Relaxed structures from a DFT study of CO adsorbed on Si(111), with one CH3 on each top Si atom

They can include metastable forms and reference structures, such as a clean host or a free molecule. Learned potentials proposed many of the starting structures, and made any amorphous part.

A slab (C10H36OSi54), relaxed in r2SCAN+rVV10 with the first 27 atoms held:
101
Lattice="11.531 0 0 -5.7655 9.9862 0 0 0 28" pbc="T T F"
H 1.919 1.111 5
H 5.762 1.111 5
H 9.606 1.111 5
H -0.003 4.44 5
H 3.841 4.44 5
H 7.684 4.44 5
H -1.925 7.769 5
H 1.919 7.769 5
H 5.762 7.769 5
Si 1.922 1.11 6.495
Si 5.766 1.11 6.495
Si 9.609 1.11 6.495
Si 0 4.438 6.495
Si 3.844 4.438 6.495
Si 7.687 4.438 6.495
Si -1.922 7.767 6.495
Si 1.922 7.767 6.495
Si 5.766 7.767 6.495
Si 0 0 7.28
Si 3.844 0 7.28
Si 7.687 0 7.28
Si -1.922 3.329 7.28
Si 1.922 3.329 7.28
Si 5.766 3.329 7.28
Si -3.844 6.657 7.28
Si 0 6.657 7.28
Si 3.844 6.657 7.28
Si 0 0.001 9.629
Si 3.843 0.001 9.629
Si 7.687 0.001 9.629
Si -1.922 3.329 9.629
Si 1.921 3.329 9.628
Si 5.765 3.329 9.629
Si -3.844 6.658 9.629
Si -0.001 6.658 9.629
Si 3.843 6.658 9.629
Si 0 2.219 10.414
Si 3.844 2.219 10.414
Si 7.687 2.22 10.414
Si -1.922 5.548 10.415
Si 1.922 5.548 10.413
Si 5.765 5.548 10.415
Si -3.844 8.877 10.415
Si 0 8.877 10.413
Si 3.844 8.877 10.413
Si -0.001 2.219 12.764
Si 3.843 2.219 12.764
Si 7.687 2.219 12.764
Si -1.922 5.547 12.765
Si 1.921 5.548 12.762
Si 5.766 5.548 12.765
Si -3.845 8.876 12.765
Si -0.003 8.877 12.763
Si 3.844 8.877 12.763
Si 1.921 7.768 13.548
Si 1.921 1.109 13.555
Si 5.765 1.11 13.555
Si 9.609 1.109 13.555
Si 0 4.438 13.555
Si 3.844 4.438 13.552
Si 7.687 4.438 13.556
Si -1.922 7.766 13.556
Si 5.765 7.766 13.558
C 1.923 1.111 15.462
C 5.766 1.111 15.461
C 9.611 1.109 15.461
C 0.003 4.441 15.461
C 3.84 4.439 15.459
C 7.689 4.439 15.462
C -1.916 7.768 15.462
C 1.933 7.763 15.454
C 5.77 7.767 15.463
H 2.825 4.321 15.843
H 0.407 5.378 15.849
H 2.564 6.954 15.826
H -1.507 8.703 15.85
H 2.327 8.702 15.848
H 2.529 0.292 15.852
H 6.372 0.291 15.851
H 10.215 0.288 15.852
H 0.911 0.996 15.853
H 4.754 0.997 15.852
H 8.598 0.996 15.853
H 2.33 2.046 15.851
H 6.174 2.045 15.851
H 10.02 2.043 15.851
H 0.612 3.625 15.854
H 4.445 3.622 15.854
H 8.293 3.619 15.852
H -1.009 4.324 15.854
H 6.676 4.327 15.854
H 4.242 5.375 15.851
H 8.098 5.373 15.851
H -1.31 6.949 15.851
H 6.379 6.949 15.852
H 0.929 7.621 15.856
H 4.76 7.649 15.861
H -2.928 7.655 15.856
H 6.176 8.702 15.852
O 1.77 5.526 18.526
C 2.77 6.044 18.491

A slab (C10H36OSi54), relaxed in r2SCAN+rVV10 with the first 27 atoms held:
101
Lattice="11.531 0 0 -5.7655 9.9862 0 0 0 28" pbc="T T F"
H 1.919 1.111 5
H 5.762 1.111 5
H 9.606 1.111 5
H -0.003 4.44 5
H 3.841 4.44 5
H 7.684 4.44 5
H -1.925 7.769 5
H 1.919 7.769 5
H 5.762 7.769 5
Si 1.922 1.11 6.495
Si 5.766 1.11 6.495
Si 9.609 1.11 6.495
Si 0 4.438 6.495
Si 3.844 4.438 6.495
Si 7.687 4.438 6.495
Si -1.922 7.767 6.495
Si 1.922 7.767 6.495
Si 5.766 7.767 6.495
Si 0 0 7.28
Si 3.844 0 7.28
Si 7.687 0 7.28
Si -1.922 3.329 7.28
Si 1.922 3.329 7.28
Si 5.766 3.329 7.28
Si -3.844 6.657 7.28
Si 0 6.657 7.28
Si 3.844 6.657 7.28
Si -0.001 0.001 9.629
Si 3.843 0 9.628
Si 7.687 0 9.629
Si -1.923 3.329 9.629
Si 1.921 3.329 9.629
Si 5.766 3.329 9.628
Si -3.844 6.657 9.629
Si -0.001 6.658 9.629
Si 3.843 6.658 9.629
Si 0 2.22 10.414
Si 3.844 2.219 10.412
Si 7.688 2.219 10.415
Si -1.922 5.548 10.415
Si 1.922 5.548 10.414
Si 5.766 5.548 10.414
Si -3.844 8.876 10.413
Si 0 8.877 10.415
Si 3.844 8.877 10.414
Si -0.002 2.219 12.763
Si 3.843 2.218 12.762
Si 7.687 2.219 12.765
Si -1.921 5.547 12.765
Si 1.92 5.548 12.764
Si 5.766 5.547 12.763
Si -3.844 8.873 12.763
Si 0 8.876 12.765
Si 3.843 8.876 12.764
Si 1.921 1.107 13.549
Si 5.766 1.109 13.555
Si 9.609 1.109 13.555
Si 0.001 4.437 13.557
Si 3.843 4.437 13.551
Si 7.688 4.437 13.555
Si -1.921 7.766 13.556
Si 1.922 7.766 13.555
Si 5.765 7.766 13.554
C 1.924 1.12 15.454
C 5.764 1.111 15.461
C 9.613 1.111 15.461
C 0.003 4.442 15.463
C 3.849 4.435 15.457
C 7.689 4.439 15.462
C -1.922 7.771 15.462
C 1.924 7.768 15.462
C 5.768 7.768 15.461
H 2.313 2.07 15.825
H 4.461 3.617 15.84
H 4.254 5.37 15.85
H -1.514 8.706 15.85
H 6.176 8.702 15.849
H 2.549 0.32 15.854
H 6.372 0.294 15.854
H 10.217 0.29 15.852
H 0.916 0.994 15.852
H 4.752 0.993 15.851
H 8.601 0.998 15.854
H 6.167 2.047 15.853
H 10.022 2.045 15.85
H 0.61 3.626 15.86
H 8.296 3.62 15.852
H -1.01 4.327 15.855
H 2.839 4.315 15.852
H 6.677 4.323 15.854
H 0.408 5.379 15.85
H 8.096 5.374 15.851
H 2.528 6.948 15.853
H 6.374 6.948 15.851
H -1.317 6.952 15.855
H -2.935 7.658 15.852
H 0.911 7.655 15.853
H 4.756 7.654 15.853
H 2.332 8.703 15.85
O 3.988 2.176 18.515
C 3.001 2.717 18.493

A slab (C10H36OSi54), relaxed in r2SCAN+rVV10 with the first 27 atoms held:
101
Lattice="11.531 0 0 -5.7655 9.9862 0 0 0 28" pbc="T T F"
H 1.919 1.111 5
H 5.762 1.111 5
H 9.606 1.111 5
H -0.003 4.44 5
H 3.841 4.44 5
H 7.684 4.44 5
H -1.925 7.769 5
H 1.919 7.769 5
H 5.762 7.769 5
Si 1.922 1.11 6.495
Si 5.766 1.11 6.495
Si 9.609 1.11 6.495
Si 0 4.438 6.495
Si 3.844 4.438 6.495
Si 7.687 4.438 6.495
Si -1.922 7.767 6.495
Si 1.922 7.767 6.495
Si 5.766 7.767 6.495
Si 0 0 7.28
Si 3.844 0 7.28
Si 7.687 0 7.28
Si -1.922 3.329 7.28
Si 1.922 3.329 7.28
Si 5.766 3.329 7.28
Si -3.844 6.657 7.28
Si 0 6.657 7.28
Si 3.844 6.657 7.28
Si 0 0 9.629
Si 3.844 0 9.628
Si 7.688 0 9.629
Si -1.921 3.329 9.629
Si 1.922 3.329 9.629
Si 5.766 3.329 9.629
Si -3.843 6.658 9.629
Si 0 6.657 9.629
Si 3.844 6.658 9.629
Si 0.001 2.219 10.415
Si 3.844 2.219 10.413
Si 7.688 2.219 10.414
Si -1.921 5.548 10.415
Si 1.922 5.548 10.414
Si 5.767 5.548 10.414
Si -3.843 8.876 10.415
Si 0.001 8.876 10.414
Si 3.844 8.877 10.414
Si 0.002 2.218 12.765
Si 3.844 2.218 12.762
Si 7.689 2.218 12.764
Si -1.922 5.546 12.766
Si 1.921 5.548 12.763
Si 5.767 5.548 12.763
Si -3.843 8.876 12.764
Si 0 8.875 12.764
Si 3.845 8.876 12.764
Si 3.844 4.439 13.549
Si 1.924 1.109 13.557
Si 5.767 1.108 13.551
Si 9.611 1.108 13.555
Si 0.001 4.437 13.556
Si 7.688 4.437 13.557
Si -1.921 7.766 13.556
Si 1.923 7.766 13.554
Si 5.767 7.766 13.555
C 1.928 1.108 15.462
C 5.77 1.113 15.458
C 9.613 1.109 15.461
C 0.007 4.438 15.462
C 3.857 4.429 15.456
C 7.691 4.438 15.463
C -1.917 7.769 15.462
C 1.927 7.766 15.461
C 5.77 7.765 15.461
H 6.189 2.044 15.843
H 4.476 3.61 15.825
H 2.534 6.945 15.849
H 6.378 6.946 15.849
H -1.512 8.705 15.85
H 2.536 0.29 15.853
H 6.368 0.288 15.851
H 10.22 0.29 15.85
H 0.916 0.991 15.855
H 4.756 1.01 15.851
H 8.601 0.993 15.853
H 2.333 2.042 15.856
H 10.02 2.043 15.851
H 0.614 3.619 15.851
H 8.295 3.616 15.853
H -1.005 4.323 15.856
H 2.85 4.298 15.857
H 6.679 4.327 15.857
H 0.414 5.373 15.85
H 4.261 5.362 15.852
H 8.102 5.37 15.852
H -1.308 6.951 15.852
H 4.758 7.648 15.853
H -2.928 7.652 15.855
H 0.916 7.651 15.854
H 2.336 8.7 15.851
H 6.176 8.7 15.851
C 4.456 2.522 18.512
O 5.45 3.027 18.673

A slab (C10H36OSi54), relaxed in r2SCAN+rVV10 with the first 27 atoms held:
101
Lattice="11.531 0 0 -5.7655 9.9862 0 0 0 28" pbc="T T F"
H 1.919 1.111 5
H 5.762 1.111 5
H 9.606 1.111 5
H -0.003 4.44 5
H 3.841 4.44 5
H 7.684 4.44 5
H -1.925 7.769 5
H 1.919 7.769 5
H 5.762 7.769 5
Si 1.922 1.11 6.495
Si 5.766 1.11 6.495
Si 9.609 1.11 6.495
Si 0 4.438 6.495
Si 3.844 4.438 6.495
Si 7.687 4.438 6.495
Si -1.922 7.767 6.495
Si 1.922 7.767 6.495
Si 5.766 7.767 6.495
Si 0 0 7.28
Si 3.844 0 7.28
Si 7.687 0 7.28
Si -1.922 3.329 7.28
Si 1.922 3.329 7.28
Si 5.766 3.329 7.28
Si -3.844 6.657 7.28
Si 0 6.657 7.28
Si 3.844 6.657 7.28
Si -0.001 0.001 9.629
Si 3.843 0.001 9.629
Si 7.687 0.001 9.629
Si -1.923 3.329 9.628
Si 1.921 3.329 9.629
Si 5.765 3.329 9.629
Si -3.845 6.658 9.629
Si -0.001 6.658 9.629
Si 3.843 6.658 9.629
Si 0 2.22 10.414
Si 3.844 2.22 10.414
Si 7.687 2.22 10.415
Si -1.922 5.548 10.413
Si 1.922 5.548 10.414
Si 5.765 5.548 10.415
Si -3.844 8.877 10.413
Si 0 8.877 10.413
Si 3.843 8.877 10.415
Si -0.002 2.219 12.764
Si 3.843 2.219 12.764
Si 7.687 2.22 12.765
Si -1.923 5.548 12.762
Si 1.921 5.548 12.764
Si 5.765 5.547 12.765
Si -3.847 8.878 12.762
Si 0 8.878 12.762
Si 3.842 8.876 12.766
Si -1.923 7.769 13.547
Si 1.921 1.11 13.554
Si 5.766 1.11 13.555
Si 9.608 1.109 13.556
Si -0.001 4.438 13.552
Si 3.844 4.438 13.555
Si 7.688 4.438 13.557
Si 1.921 7.766 13.556
Si 5.765 7.766 13.556
C 1.924 1.109 15.461
C 5.766 1.109 15.461
C 9.611 1.112 15.462
C 0.001 4.444 15.459
C 3.844 4.439 15.461
C 7.692 4.439 15.463
C -1.911 7.759 15.453
C 1.922 7.768 15.463
C 5.771 7.768 15.462
H 2.53 0.289 15.849
H 0.421 5.375 15.843
H -1.292 6.939 15.82
H 6.178 8.703 15.85
H 6.373 0.29 15.851
H 10.219 0.294 15.853
H 0.912 0.994 15.852
H 4.754 0.993 15.852
H 8.6 0.997 15.854
H 2.332 2.043 15.851
H 6.172 2.043 15.852
H 10.017 2.048 15.85
H 0.598 3.619 15.853
H 4.452 3.621 15.852
H 8.297 3.619 15.854
H -1.013 4.343 15.851
H 2.832 4.322 15.853
H 6.68 4.325 15.855
H 4.25 5.374 15.851
H 8.1 5.371 15.856
H 2.528 6.949 15.854
H 6.378 6.949 15.851
H -2.917 7.627 15.854
H 0.911 7.655 15.856
H 4.759 7.653 15.856
H -1.507 8.691 15.851
H 2.331 8.702 15.852
C -1.284 5.923 18.483
O -0.321 6.482 18.651

A slab (C10H36OSi54), relaxed in r2SCAN+rVV10 with the first 27 atoms held:
101
Lattice="11.531 0 0 -5.7655 9.9862 0 0 0 28" pbc="T T F"
H 1.919 1.111 5
H 5.762 1.111 5
H 9.606 1.111 5
H -0.003 4.44 5
H 3.841 4.44 5
H 7.684 4.44 5
H -1.925 7.769 5
H 1.919 7.769 5
H 5.762 7.769 5
Si 1.922 1.11 6.495
Si 5.766 1.11 6.495
Si 9.609 1.11 6.495
Si 0 4.438 6.495
Si 3.844 4.438 6.495
Si 7.687 4.438 6.495
Si -1.922 7.767 6.495
Si 1.922 7.767 6.495
Si 5.766 7.767 6.495
Si 0 0 7.28
Si 3.844 0 7.28
Si 7.687 0 7.28
Si -1.922 3.329 7.28
Si 1.922 3.329 7.28
Si 5.766 3.329 7.28
Si -3.844 6.657 7.28
Si 0 6.657 7.28
Si 3.844 6.657 7.28
Si 3.843 0.003 9.623
Si 11.526 0.002 9.629
Si 1.925 3.333 9.634
Si 5.763 3.331 9.634
Si 9.606 3.33 9.623
Si 0 6.654 9.628
Si 3.844 6.663 9.632
Si 7.686 6.657 9.626
Si 1.924 9.983 9.629
Si -0.002 2.225 10.405
Si 3.844 2.216 10.428
Si 7.688 2.218 10.407
Si -1.924 5.546 10.412
Si 1.926 5.553 10.426
Si 5.765 5.553 10.422
Si -3.843 8.877 10.396
Si -0.003 8.874 10.398
Si 3.844 8.877 10.433
Si -0.008 2.222 12.75
Si -3.85 8.859 12.734
Si 0.001 8.856 12.739
Si 3.843 2.18 12.788
Si 7.689 2.215 12.753
Si -1.927 5.542 12.76
Si 1.916 5.559 12.784
Si 5.77 5.564 12.777
Si 3.843 8.872 12.79
Si 1.895 1.084 13.532
Si 5.785 1.08 13.541
Si 3.847 4.411 13.516
Si -1.928 7.763 13.539
Si 9.61 1.114 13.557
Si -0.003 4.439 13.555
Si 7.682 4.429 13.553
Si 1.914 7.78 13.588
Si 5.773 7.779 13.59
C 5.867 1.044 15.44
C 1.788 1.087 15.427
C 3.903 4.688 15.448
C -1.952 7.749 15.442
C 9.639 1.157 15.463
C 7.669 4.416 15.457
C 0.014 4.501 15.458
C 1.795 7.901 15.484
C 5.907 7.879 15.484
H 0.813 0.723 15.746
H 6.624 0.333 15.765
H 6.125 2.022 15.844
H 1.895 2.098 15.809
H 10.111 2.074 15.821
H 6.653 4.273 15.833
H 0.394 5.467 15.799
O 3.985 5.85 15.805
H -1.278 6.988 15.837
H -2.955 7.535 15.812
H 0.757 8.003 15.8
H -4.957 8.687 15.776
H -1.644 8.713 15.849
H 2.344 8.777 15.834
H 10.202 0.313 15.863
H 2.556 0.463 15.89
H 4.917 0.732 15.878
H 8.631 1.114 15.877
H 8.29 3.61 15.85
H 0.657 3.725 15.874
H -0.986 4.367 15.872
H 8.041 5.36 15.859
H 6.297 6.946 15.892
H 4.93 8.031 15.938
H 2.235 7.034 15.97
H 3.94 2.613 16.111
C 3.855 3.617 16.508
H 2.904 3.716 17.04
H 4.644 3.806 17.239
